Relaxed structures from a DFT study of Li on Pt's site at the top of the slip by 1/6[11-2] on (111) in Pt (Fm-3m)

They can include metastable forms and reference structures, such as a clean host or a free molecule. Learned potentials proposed many of the starting structures, and made any amorphous part.

A guest at one site (LiPt119), relaxed in r2SCAN with the slip held:
120
Lattice="8.3613 -4.8274 0 0 9.6548 0 -0.1672 1.5126 22.8473" pbc="T T T"
Pt 5.572 -1.609 1.09
Pt 1.396 0.806 1.103
Pt 4.179 0.805 1.104
Pt 6.967 0.806 1.092
Pt 0 3.218 1.099
Pt 2.787 3.216 1.108
Pt 5.574 3.218 1.1
Pt 1.393 5.631 1.092
Pt 4.181 5.631 1.093
Pt 6.969 5.633 1.091
Pt 0.002 8.046 1.09
Pt 2.787 8.045 1.094
Pt 4.18 -0.802 3.38
Pt 6.972 -0.806 3.365
Pt 0.005 1.609 3.379
Pt 2.788 1.609 3.405
Pt 5.57 1.609 3.382
Pt 1.395 4.02 3.383
Pt 4.178 4.019 3.384
Pt 6.963 4.021 3.365
Pt 0 6.437 3.367
Pt 2.787 6.44 3.365
Pt 5.574 6.436 3.368
Pt 1.396 8.854 3.377
Pt 6.968 -2.412 5.644
Pt 5.576 -0.002 5.643
Pt 6.968 2.416 5.646
Pt -0.003 4.829 5.647
Pt 2.786 4.829 5.645
Pt 5.576 4.827 5.647
Pt 1.394 7.239 5.644
Pt 4.18 7.238 5.646
Pt -0.001 9.654 5.639
Pt 2.788 0.002 5.686
Pt 1.396 2.414 5.688
Pt 4.178 2.412 5.693
Pt 5.553 -1.598 7.915
Pt 6.948 0.82 7.916
Pt -0.013 3.227 7.925
Pt 5.586 3.227 7.93
Pt 1.392 5.607 7.917
Pt 4.184 5.608 7.918
Pt 6.986 5.646 7.912
Pt 2.787 8.029 7.923
Pt 0.02 8.055 7.912
Pt 1.418 0.818 7.974
Pt 4.156 0.819 7.981
Pt 2.788 3.189 7.982
Pt 4.149 -0.763 10.212
Pt 6.964 -0.798 10.203
Pt 0.034 1.615 10.205
Li 2.774 1.605 10.247
Pt 5.54 1.615 10.219
Pt 1.413 3.975 10.216
Pt 4.167 3.987 10.222
Pt 6.977 4.028 10.201
Pt 0.007 6.431 10.198
Pt 2.791 6.428 10.205
Pt 5.573 6.445 10.197
Pt 1.418 8.877 10.204
Pt 5.386 -1.708 12.532
Pt 8.189 -1.714 12.531
Pt 1.243 0.717 12.498
Pt 4.025 0.717 12.495
Pt 6.793 0.706 12.539
Pt 2.633 3.127 12.499
Pt 5.415 3.126 12.538
Pt 8.201 3.123 12.53
Pt 1.213 5.519 12.535
Pt 4.008 5.53 12.541
Pt 6.805 5.541 12.531
Pt 2.612 7.949 12.53
Pt 8.201 -3.312 14.829
Pt 4.009 -0.903 14.834
Pt 6.796 -0.901 14.832
Pt 2.624 1.513 14.801
Pt 5.403 1.516 14.837
Pt 8.192 1.515 14.839
Pt 1.223 3.923 14.838
Pt 4.014 3.922 14.839
Pt 6.805 3.93 14.834
Pt 2.617 6.336 14.835
Pt 5.408 6.338 14.84
Pt 1.231 8.757 14.829
Pt 6.802 -2.51 17.107
Pt 2.621 -0.094 17.097
Pt 5.406 -0.098 17.105
Pt 8.191 -0.095 17.112
Pt 1.229 2.317 17.101
Pt 4.01 2.315 17.104
Pt 6.8 2.319 17.111
Pt 2.619 4.731 17.111
Pt 5.409 4.73 17.113
Pt 8.197 4.732 17.102
Pt 1.227 7.145 17.108
Pt 4.014 7.141 17.11
Pt 5.407 -1.706 19.382
Pt 8.196 -1.705 19.385
Pt 1.228 0.709 19.378
Pt 4.011 0.708 19.379
Pt 6.798 0.708 19.383
Pt 2.619 3.121 19.386
Pt 5.405 3.122 19.387
Pt 8.194 3.122 19.38
Pt 1.226 5.535 19.388
Pt 4.013 5.534 19.388
Pt 6.803 5.536 19.382
Pt 2.62 7.948 19.381
Pt 8.196 -3.315 21.66
Pt 4.013 -0.901 21.657
Pt 6.801 -0.9 21.661
Pt 2.62 1.512 21.667
Pt 5.406 1.513 21.661
Pt 8.194 1.512 21.662
Pt 1.227 3.927 21.671
Pt 4.013 3.927 21.671
Pt 6.8 3.927 21.661
Pt 2.62 6.339 21.666
Pt 5.407 6.34 21.662
Pt 1.226 8.754 21.656

A guest at one site (LiPt119), relaxed in r2SCAN with the slip held:
120
Lattice="8.3613 -4.8274 0 0 9.6548 0 -0.1672 1.5126 22.8473" pbc="T T T"
Pt 5.579 -1.611 1.09
Pt 1.394 0.804 1.125
Pt 4.177 0.804 1.103
Pt 6.968 0.805 1.094
Pt 0.003 3.215 1.104
Pt 2.785 3.215 1.104
Pt 5.569 3.216 1.09
Pt 1.393 5.636 1.091
Pt 4.18 5.633 1.094
Pt 6.971 5.632 1.104
Pt 0.001 8.049 1.103
Pt 2.786 8.049 1.102
Pt 4.186 -0.807 3.369
Pt 6.966 -0.804 3.376
Pt 0.002 1.608 3.411
Pt 2.786 1.608 3.412
Pt 5.575 1.611 3.375
Pt 1.393 4.027 3.371
Pt 4.182 4.024 3.376
Pt 6.963 4.021 3.369
Pt 0 6.435 3.376
Pt 2.786 6.435 3.375
Pt 5.573 6.438 3.376
Pt 1.394 8.851 3.411
Pt 6.954 -2.405 5.657
Pt 2.759 0.016 5.699
Pt 5.55 0.017 5.652
Pt 1.393 2.38 5.702
Pt 4.194 2.422 5.657
Pt 6.994 2.427 5.651
Pt -0.004 4.799 5.652
Pt 2.79 4.798 5.653
Pt 5.599 4.844 5.651
Pt 1.393 7.225 5.656
Pt 4.154 7.252 5.651
Pt 0.029 9.672 5.7
Pt 5.566 -1.605 7.905
Pt 4.135 0.807 7.913
Pt 6.966 0.804 7.9
Pt 0.017 3.18 7.915
Pt 2.767 3.179 7.915
Pt 5.58 3.222 7.905
Pt 1.393 5.623 7.905
Pt 4.181 5.632 7.9
Pt 7.012 5.635 7.913
Pt 0.024 8.082 7.912
Pt 2.762 8.079 7.912
Li 1.402 0.808 7.952
Pt 4.183 -0.806 10.196
Pt 6.986 -0.817 10.193
Pt 0.011 1.595 10.168
Pt 2.789 1.611 10.174
Pt 5.567 1.595 10.189
Pt 1.393 4.025 10.198
Pt 4.165 4.024 10.191
Pt 6.962 4.018 10.198
Pt 5.584 6.425 10.19
Pt -0.005 6.451 10.19
Pt 2.785 6.458 10.191
Pt 1.387 8.868 10.167
Pt 5.408 -1.703 12.53
Pt 8.196 -1.699 12.541
Pt 1.221 0.705 12.511
Pt 4.009 0.707 12.533
Pt 6.801 0.711 12.532
Pt 2.616 3.118 12.536
Pt 5.407 3.121 12.528
Pt 8.195 3.12 12.539
Pt 1.23 5.536 12.532
Pt 4.015 5.533 12.533
Pt 6.799 5.537 12.539
Pt 2.626 7.947 12.539
Pt 8.198 -3.317 14.836
Pt 4.017 -0.902 14.841
Pt 6.804 -0.903 14.839
Pt 2.615 1.51 14.835
Pt 5.403 1.511 14.834
Pt 8.194 1.514 14.838
Pt 1.227 3.93 14.846
Pt 4.01 3.924 14.837
Pt 6.797 3.925 14.839
Pt 2.621 6.343 14.838
Pt 5.41 6.34 14.837
Pt 1.227 8.757 14.834
Pt 6.803 -2.51 17.113
Pt 2.618 -0.096 17.109
Pt 5.407 -0.097 17.109
Pt 8.194 -0.096 17.115
Pt 1.226 2.318 17.114
Pt 4.011 2.317 17.111
Pt 6.798 2.316 17.108
Pt 2.621 4.732 17.113
Pt 5.407 4.73 17.109
Pt 8.195 4.731 17.11
Pt 1.226 7.145 17.109
Pt 4.016 7.143 17.109
Pt 5.407 -1.705 19.385
Pt 8.194 -1.706 19.395
Pt 1.226 0.708 19.391
Pt 4.012 0.709 19.385
Pt 6.799 0.708 19.384
Pt 2.62 3.122 19.394
Pt 5.407 3.122 19.385
Pt 8.194 3.121 19.383
Pt 1.227 5.535 19.388
Pt 4.014 5.536 19.384
Pt 6.802 5.536 19.387
Pt 2.619 7.949 19.383
Pt 8.195 -3.315 21.674
Pt 4.012 -0.901 21.661
Pt 6.8 -0.901 21.669
Pt 2.619 1.513 21.673
Pt 5.406 1.514 21.662
Pt 8.194 1.511 21.662
Pt 1.227 3.924 21.674
Pt 4.014 3.927 21.668
Pt 6.802 3.927 21.662
Pt 2.62 6.339 21.662
Pt 5.408 6.341 21.663
Pt 1.226 8.752 21.667

A guest at one site (LiPt119), relaxed in r2SCAN with the slip held:
120
Lattice="8.3613 -4.8274 0 0 9.6548 0 -0.1672 1.5126 22.8473" pbc="T T T"
Pt 5.575 -1.609 1.102
Pt 1.393 0.805 1.129
Pt 4.19 0.8 1.092
Pt 6.968 0.805 1.102
Pt 0.002 3.217 1.13
Pt 2.785 3.217 1.13
Pt 5.574 3.218 1.102
Pt 1.394 5.641 1.094
Pt 4.18 5.633 1.102
Pt 6.959 5.628 1.093
Pt -0.001 8.046 1.101
Pt 2.788 8.046 1.101
Pt 4.158 -0.795 3.382
Pt 6.957 -0.798 3.383
Pt 0.025 1.624 3.417
Pt 2.763 1.624 3.416
Pt 5.554 1.623 3.383
Pt 1.394 3.993 3.419
Pt 4.192 4.03 3.384
Pt 6.99 4.032 3.383
Pt -0.003 6.412 3.384
Pt 2.789 6.413 3.384
Pt 5.594 6.45 3.384
Pt 1.393 8.837 3.383
Pt 7.015 -2.414 5.641
Pt 2.764 0.041 5.64
Pt 5.574 -0.001 5.642
Li 1.394 2.413 5.641
Pt 4.134 2.414 5.641
Pt 6.967 2.413 5.643
Pt 0.024 4.787 5.642
Pt 2.764 4.789 5.642
Pt 5.574 4.827 5.644
Pt 1.393 7.242 5.643
Pt 4.181 7.242 5.643
Pt 0.022 9.694 5.64
Pt 5.596 -1.624 7.898
Pt 1.395 0.837 7.856
Pt 4.192 0.798 7.896
Pt 6.991 0.794 7.898
Pt 0.028 3.203 7.859
Pt 2.759 3.202 7.859
Pt 5.552 3.203 7.898
Pt 1.393 5.645 7.897
Pt 4.157 5.621 7.899
Pt 6.956 5.625 7.896
Pt -0.003 8.071 7.897
Pt 2.79 8.071 7.896
Pt 4.171 -0.806 10.201
Pt 6.95 -0.796 10.211
Pt 0.004 1.612 10.169
Pt 2.784 1.612 10.169
Pt 5.571 1.614 10.202
Pt 1.395 4.02 10.172
Pt 4.2 4.034 10.212
Pt 6.977 4.024 10.2
Pt -0.004 6.429 10.204
Pt 2.788 6.431 10.203
Pt 5.579 6.443 10.201
Pt 1.392 8.831 10.21
Pt 5.405 -1.704 12.544
Pt 8.195 -1.707 12.529
Pt 1.227 0.71 12.527
Pt 4.011 0.711 12.533
Pt 6.798 0.708 12.549
Pt 2.62 3.12 12.525
Pt 5.408 3.124 12.546
Pt 8.195 3.12 12.545
Pt 1.226 5.53 12.539
Pt 4.014 5.535 12.549
Pt 6.804 5.538 12.537
Pt 2.619 7.947 12.547
Pt 8.196 -3.314 14.839
Pt 4.016 -0.901 14.843
Pt 6.806 -0.903 14.845
Pt 2.618 1.513 14.838
Pt 5.406 1.512 14.843
Pt 8.194 1.513 14.847
Pt 1.226 3.926 14.842
Pt 4.008 3.925 14.844
Pt 6.798 3.927 14.843
Pt 2.619 6.341 14.847
Pt 5.408 6.339 14.844
Pt 1.226 8.756 14.842
Pt 6.802 -2.51 17.115
Pt 2.62 -0.096 17.111
Pt 5.408 -0.097 17.113
Pt 8.194 -0.096 17.122
Pt 1.227 2.317 17.117
Pt 4.012 2.317 17.113
Pt 6.8 2.317 17.115
Pt 2.619 4.731 17.121
Pt 5.406 4.731 17.114
Pt 8.194 4.731 17.112
Pt 1.226 7.145 17.116
Pt 4.014 7.144 17.115
Pt 5.407 -1.704 19.388
Pt 8.195 -1.705 19.396
Pt 1.226 0.708 19.391
Pt 4.011 0.708 19.386
Pt 6.799 0.708 19.393
Pt 2.619 3.122 19.396
Pt 5.406 3.123 19.388
Pt 8.194 3.121 19.388
Pt 1.226 5.534 19.397
Pt 4.015 5.536 19.393
Pt 6.803 5.535 19.387
Pt 2.62 7.948 19.388
Pt 8.195 -3.311 21.672
Pt 4.013 -0.901 21.667
Pt 6.804 -0.902 21.674
Pt 2.619 1.516 21.672
Pt 5.411 1.51 21.662
Pt 8.197 1.51 21.674
Pt 1.226 3.926 21.69
Pt 4.01 3.926 21.673
Pt 6.801 3.926 21.667
Pt 2.617 6.338 21.673
Pt 5.403 6.337 21.662
Pt 1.226 8.759 21.662

A guest at one site (LiPt119), relaxed in r2SCAN with the slip held:
120
Lattice="8.3613 -4.8274 0 0 9.6548 0 -0.1672 1.5126 22.8473" pbc="T T T"
Pt 5.553 -1.6 1.106
Pt 8.35 -1.603 1.107
Pt 1.418 0.819 1.141
Pt 4.156 0.819 1.141
Pt 6.948 0.818 1.106
Pt 2.787 3.19 1.143
Pt 5.585 3.225 1.107
Pt 1.391 5.608 1.107
Pt 4.183 5.609 1.107
Pt 6.987 5.645 1.106
Pt 2.787 8.032 1.107
Pt 0.021 8.055 1.106
Pt 4.159 -0.766 3.368
Pt 6.969 -0.804 3.369
Pt 0.048 1.609 3.368
Li 2.787 1.606 3.364
Pt 5.526 1.608 3.368
Pt 1.417 3.985 3.369
Pt 4.157 3.984 3.369
Pt 6.966 4.023 3.369
Pt -0.002 6.438 3.37
Pt 2.787 6.438 3.37
Pt 5.576 6.437 3.37
Pt 1.416 8.889 3.368
Pt 6.99 -2.428 5.628
Pt 2.787 0.03 5.589
Pt 5.587 -0.007 5.626
Pt 1.42 2.398 5.59
Pt 4.154 2.398 5.59
Pt 6.945 2.399 5.628
Pt 0.024 4.817 5.629
Pt 2.787 4.841 5.628
Pt 5.551 4.817 5.629
Pt 1.391 7.266 5.628
Pt 4.184 7.267 5.628
Pt -0.012 9.648 5.627
Pt 5.575 -1.609 7.901
Pt 1.396 0.805 7.874
Pt 4.18 0.806 7.873
Pt 6.968 0.804 7.901
Pt -0.005 3.221 7.911
Pt 2.788 3.217 7.874
Pt 5.579 3.222 7.91
Pt 1.394 5.632 7.902
Pt 4.18 5.633 7.902
Pt 6.967 5.631 7.901
Pt -0.001 8.045 7.9
Pt 2.787 8.039 7.909
Pt 4.177 -0.803 10.199
Pt 6.962 -0.799 10.212
Pt 0.002 1.61 10.201
Pt 2.786 1.609 10.185
Pt 5.571 1.612 10.2
Pt 1.393 4.019 10.202
Pt 4.182 4.02 10.202
Pt 6.973 4.025 10.211
Pt 0.001 6.435 10.203
Pt 2.789 6.43 10.212
Pt 5.575 6.437 10.203
Pt 1.395 8.851 10.2
Pt 5.41 -1.705 12.543
Pt 8.197 -1.707 12.548
Pt 1.227 0.708 12.54
Pt 4.014 0.709 12.538
Pt 6.802 0.707 12.544
Pt 2.62 3.121 12.542
Pt 5.404 3.121 12.547
Pt 8.192 3.122 12.543
Pt 1.227 5.536 12.547
Pt 4.012 5.536 12.547
Pt 6.799 5.535 12.544
Pt 2.62 7.95 12.546
Pt 8.196 -3.316 14.847
Pt 4.014 -0.9 14.844
Pt 6.802 -0.901 14.847
Pt 2.62 1.512 14.849
Pt 5.406 1.512 14.846
Pt 8.194 1.513 14.844
Pt 6.799 3.926 14.846
Pt 2.62 6.34 14.849
Pt 5.407 6.34 14.845
Pt 1.227 8.755 14.844
Pt 1.227 3.926 14.853
Pt 4.012 3.926 14.852
Pt 6.8 -2.51 17.116
Pt 2.62 -0.096 17.12
Pt 5.405 -0.097 17.115
Pt 8.194 -0.096 17.121
Pt 1.227 2.318 17.124
Pt 4.013 2.318 17.124
Pt 6.8 2.318 17.116
Pt 2.62 4.729 17.124
Pt 5.408 4.731 17.121
Pt 8.196 4.731 17.115
Pt 1.226 7.144 17.116
Pt 4.014 7.144 17.116
Pt 5.406 -1.706 19.391
Pt 8.197 -1.706 19.398
Pt 1.228 0.712 19.397
Pt 4.012 0.712 19.397
Pt 6.804 0.705 19.386
Pt 2.62 3.122 19.414
Pt 5.404 3.121 19.398
Pt 8.194 3.121 19.391
Pt 1.228 5.533 19.398
Pt 4.011 5.533 19.398
Pt 6.797 5.532 19.386
Pt 2.62 7.954 19.386
Pt 8.186 -3.319 21.663
Pt 4.014 -0.901 21.671
Pt 6.801 -0.901 21.672
Pt 2.62 1.513 21.7
Pt 5.415 1.508 21.663
Pt 8.195 1.513 21.672
Pt 1.229 3.925 21.7
Pt 4.011 3.925 21.7
Pt 6.8 3.927 21.672
Pt 2.62 6.349 21.664
Pt 5.406 6.341 21.672
Pt 1.225 8.754 21.672

A guest at one site (LiPt119), relaxed in r2SCAN with the slip held:
120
Lattice="8.3613 -4.8274 0 0 9.6548 0 -0.1672 1.5126 22.8473" pbc="T T T"
Pt 5.575 -1.61 1.093
Li 1.394 0.807 1.091
Pt 4.135 0.804 1.092
Pt 6.967 0.804 1.093
Pt 0.023 3.179 1.094
Pt 2.764 3.18 1.094
Pt 5.574 3.218 1.093
Pt 1.393 5.633 1.094
Pt 4.181 5.632 1.093
Pt 7.014 5.631 1.093
Pt 0.022 8.084 1.092
Pt 2.764 8.084 1.092
Pt 0.025 1.594 3.319
Pt 2.762 1.594 3.318
Pt 1.393 8.879 3.318
Pt 4.192 -0.811 3.354
Pt 6.99 -0.814 3.356
Pt 5.554 1.595 3.355
Pt 1.394 4.036 3.355
Pt 4.159 4.013 3.356
Pt 6.956 4.016 3.354
Pt 5.595 6.423 3.356
Pt -0.003 6.461 3.355
Pt 2.79 6.461 3.355
Pt 6.962 -2.41 5.641
Pt 2.784 0.001 5.604
Pt 5.574 0 5.632
Pt 1.394 2.412 5.605
Pt 4.186 2.418 5.641
Pt 6.967 2.413 5.632
Pt 0 4.828 5.633
Pt 2.788 4.828 5.633
Pt 5.574 4.828 5.632
Pt 1.394 7.233 5.64
Pt 4.182 7.241 5.632
Pt 0.002 9.655 5.605
Pt 5.569 -1.607 7.911
Pt 1.394 0.805 7.885
Pt 4.176 0.805 7.899
Pt 6.967 0.804 7.906
Pt 0.001 3.215 7.902
Pt 2.785 3.215 7.901
Pt 5.579 3.221 7.911
Pt 1.393 5.627 7.911
Pt 4.181 5.632 7.906
Pt 6.972 5.633 7.9
Pt 0.003 8.049 7.899
Pt 2.784 8.048 7.899
Pt 4.181 -0.805 10.203
Pt 6.968 -0.805 10.211
Pt 0 1.609 10.205
Pt 2.787 1.611 10.203
Pt 5.575 1.608 10.207
Pt 1.394 4.024 10.207
Pt 4.181 4.023 10.21
Pt 6.967 4.021 10.204
Pt 0 6.436 10.208
Pt 2.787 6.437 10.208
Pt 5.574 6.436 10.208
Pt 1.393 8.853 10.201
Pt 5.407 -1.705 12.547
Pt 1.226 0.706 12.549
Pt 4.013 0.708 12.543
Pt 6.801 0.708 12.548
Pt 5.407 3.123 12.547
Pt 8.195 3.123 12.544
Pt 1.226 5.535 12.549
Pt 4.013 5.536 12.548
Pt 6.801 5.536 12.545
Pt 2.619 7.95 12.543
Pt 8.195 -1.707 12.552
Pt 2.619 3.12 12.551
Pt 4.013 -0.901 14.847
Pt 5.405 1.514 14.847
Pt 8.193 1.513 14.848
Pt 6.801 3.927 14.847
Pt 2.621 6.34 14.848
Pt 5.409 6.341 14.848
Pt 8.196 -3.315 14.855
Pt 6.802 -0.901 14.852
Pt 2.619 1.512 14.855
Pt 1.226 3.925 14.857
Pt 4.012 3.926 14.852
Pt 1.226 8.753 14.851
Pt 6.804 -2.511 17.126
Pt 2.619 -0.093 17.125
Pt 5.411 -0.1 17.114
Pt 8.196 -0.099 17.126
Pt 1.226 2.318 17.142
Pt 4.01 2.316 17.125
Pt 6.801 2.317 17.119
Pt 2.618 4.728 17.126
Pt 5.403 4.728 17.114
Pt 8.195 4.735 17.125
Pt 4.013 7.144 17.119
Pt 1.226 7.15 17.114
Pt 5.407 -1.706 19.396
Pt 8.196 -1.707 19.425
Pt 1.226 0.71 19.424
Pt 4.02 0.704 19.387
Pt 6.8 0.708 19.396
Pt 2.618 3.121 19.424
Pt 5.407 3.121 19.396
Pt 8.193 3.121 19.396
Pt 1.226 5.544 19.388
Pt 4.014 5.536 19.396
Pt 6.794 5.531 19.388
Pt 2.62 7.949 19.396
Pt 3.992 -0.891 21.677
Pt 6.79 -0.894 21.678
Pt -0.143 1.527 21.713
Pt 2.595 1.526 21.713
Pt 5.387 1.527 21.676
Pt 8.191 1.489 21.677
Pt 1.226 3.897 21.713
Pt 4.024 3.933 21.678
Pt 6.821 3.936 21.677
Pt 2.622 6.316 21.677
Pt 5.427 6.354 21.676
Pt 1.226 8.74 21.677
